Relaxed structures from a DFT study of the aqueous cleavage of the W-O bond of WO2(OH)-OWO2OH (a cluster model of WO3) by NH3; 3 further explicit waters

They can include metastable forms and fragments. Learned potentials proposed many of the starting structures.

The reactants' complex (11 H, 1 N, 10 O and 2 W atoms, singlet), relaxed in B3LYP-D4 in a continuum of water:
24
pbc="F F F"
O 0.335 1.784 2.169
W 0.276 0.03 2.336
O 0.433 -0.387 4.03
O 1.641 -0.673 1.437
O -1.368 -0.647 1.646
W -2.444 -0.542 0.078
O -3.162 1.059 -0.053
O -3.715 -1.744 0.135
O -1.419 -0.83 -1.357
N 0.839 -2.436 -0.667
O 2.461 0.569 -0.845
O -0.89 2.762 -0.133
O 0.182 1.191 -1.818
H -0.229 1.885 -1.158
H -0.006 -1.942 -1.027
H 0.586 -3.385 -0.373
H 1.554 -2.488 -1.399
H 1.204 -1.897 0.147
H 2.989 1.36 -0.651
H 2.25 0.165 0.035
H -0.447 2.505 0.711
H -1.777 2.341 -0.076
H -0.408 0.373 -1.721
H 1.114 0.947 -1.445

The products' complex (11 H, 1 N, 10 O and 2 W atoms, singlet), relaxed in B3LYP-D4 in a continuum of water:
24
pbc="F F F"
O 0.904 -2.097 -2.424
W -0.74 -1.518 -2.206
O -0.664 0.243 -1.946
O -1.403 -2.23 -0.738
O -1.871 -1.968 -3.667
W -0.037 0.54 2.002
O 1.435 0.447 2.911
O -0.328 -1.267 1.542
O -1.261 0.872 3.191
N 0.201 2.713 1.663
O -1.642 1.029 0.425
O 1.132 0.695 0.092
O 2.684 -1.376 -0.4
H 0.276 3.214 2.554
H -1.441 0.753 -0.511
H -0.6 3.106 1.16
H -1.539 -1.928 -4.58
H 1.04 2.928 1.117
H -2.508 0.653 0.648
H 0.593 0.665 -0.735
H 1.774 -0.076 -0.01
H 2.65 -2.038 0.308
H -0.78 -1.612 0.726
H 2.126 -1.747 -1.123

An intermediate (11 H, 1 N, 10 O and 2 W atoms, singlet), relaxed in B3LYP-D4 in a continuum of water:
24
pbc="F F F"
O 2.015 2.789 1.576
W 2.422 1.181 0.722
O 4.073 0.765 1.082
O 2.234 1.353 -1.007
O 1.29 -0.174 1.249
W -0.632 -0.706 0.947
O -2.021 -1.662 0.057
O -1.015 -1.158 2.574
O -1.192 0.949 0.775
N 0.535 -2.693 0.654
O -0.422 3.534 1.12
O -2.217 -0.866 -2.577
O 0.148 -0.601 -1.26
H 0.77 0.134 -1.441
H -0.791 2.631 0.948
H 0.974 -2.734 -0.269
H 1.281 -2.807 1.345
H -0.076 -3.51 0.732
H -2.789 -0.114 -2.799
H 1.087 3.178 1.392
H -2.236 -1.455 -0.884
H -2.327 -1.501 -3.303
H -0.583 -0.552 -1.919
H -0.529 4.019 0.286

A reactant or product on its own (3 H, 1 N, 3 O and 1 W atoms, singlet), relaxed in B3LYP-D4 in a continuum of water:
8
pbc="F F F"
N 0.965 0.6 0.146
W -0.845 -0.525 -0.128
O -2.174 0.584 -0.378
O -0.663 -1.563 -1.523
O -1.136 -1.492 1.299
H 1.194 1.161 -0.686
H 0.89 1.25 0.941
H 1.769 -0.015 0.33
